Relaxed structures: Fe3Pt4Cu

In Fe3Pt4Cu, every Fe atom was replaced by Cr, Mn or Ni. Each began in the structure of Fe3Pt4Cu, and the atoms and the lattice relaxed within its symmetry.

Fe3Pt4Cu (P4/mmm), spin-polarized, relaxed in r2SCAN:
{"group": "P4/mmm", "cell": {"a": 2.742, "c": 14.672}, "sites": [["Cu", "1b", 0, 0, 0.5], ["Fe", "1a", 0, 0, 0], ["Fe", "2g", 0, 0, 0.253], ["Pt", "2h", 0.5, 0.5, 0.1261], ["Pt", "2h", 0.5, 0.5, 0.3762]]}

Fe3Pt4Cu (P4/mmm), spin-polarized, relaxed in HSE06:
{"group": "P4/mmm", "cell": {"a": 2.753, "c": 14.798}, "sites": [["Cu", "1b", 0, 0, 0.5], ["Fe", "1a", 0, 0, 0], ["Fe", "2g", 0, 0, 0.2524], ["Pt", "2h", 0.5, 0.5, 0.125], ["Pt", "2h", 0.5, 0.5, 0.376]]}

Fe3Pt4Cu (P4/mmm), spin-polarized, relaxed in HSE03:
{"group": "P4/mmm", "cell": {"a": 2.754, "c": 14.811}, "sites": [["Cu", "1b", 0, 0, 0.5], ["Fe", "1a", 0, 0, 0], ["Fe", "2g", 0, 0, 0.2524], ["Pt", "2h", 0.5, 0.5, 0.1253], ["Pt", "2h", 0.5, 0.5, 0.3759]]}

Mn3Pt4Cu (P4/mmm), spin-polarized, not the ground state, relaxed in r2SCAN (doubtful: it relaxed to a cell whose proportions differ from the given one's by over 8%):
{"group": "P4/mmm", "cell": {"a": 2.956, "c": 13.363}, "sites": [["Cu", "1b", 0, 0, 0.5], ["Mn", "1a", 0, 0, 0], ["Mn", "2g", 0, 0, 0.2577], ["Pt", "2h", 0.5, 0.5, 0.1287], ["Pt", "2h", 0.5, 0.5, 0.3815]]}

Mn3Pt4Cu (P4/mmm), spin-polarized, not the ground state, relaxed in HSE06 (doubtful: it relaxed to a cell whose proportions differ from the given one's by over 8%):
{"group": "P4/mmm", "cell": {"a": 2.976, "c": 13.428}, "sites": [["Cu", "1b", 0, 0, 0.5], ["Mn", "1a", 0, 0, 0], ["Mn", "2g", 0, 0, 0.258], ["Pt", "2h", 0.5, 0.5, 0.129], ["Pt", "2h", 0.5, 0.5, 0.3825]]}

Mn3Pt4Cu (P4/mmm), spin-polarized, not the ground state, relaxed in HSE03 (doubtful: it relaxed to a cell whose proportions differ from the given one's by over 8%):
{"group": "P4/mmm", "cell": {"a": 2.978, "c": 13.436}, "sites": [["Cu", "1b", 0, 0, 0.5], ["Mn", "1a", 0, 0, 0], ["Mn", "2g", 0, 0, 0.258], ["Pt", "2h", 0.5, 0.5, 0.1289], ["Pt", "2h", 0.5, 0.5, 0.3824]]}
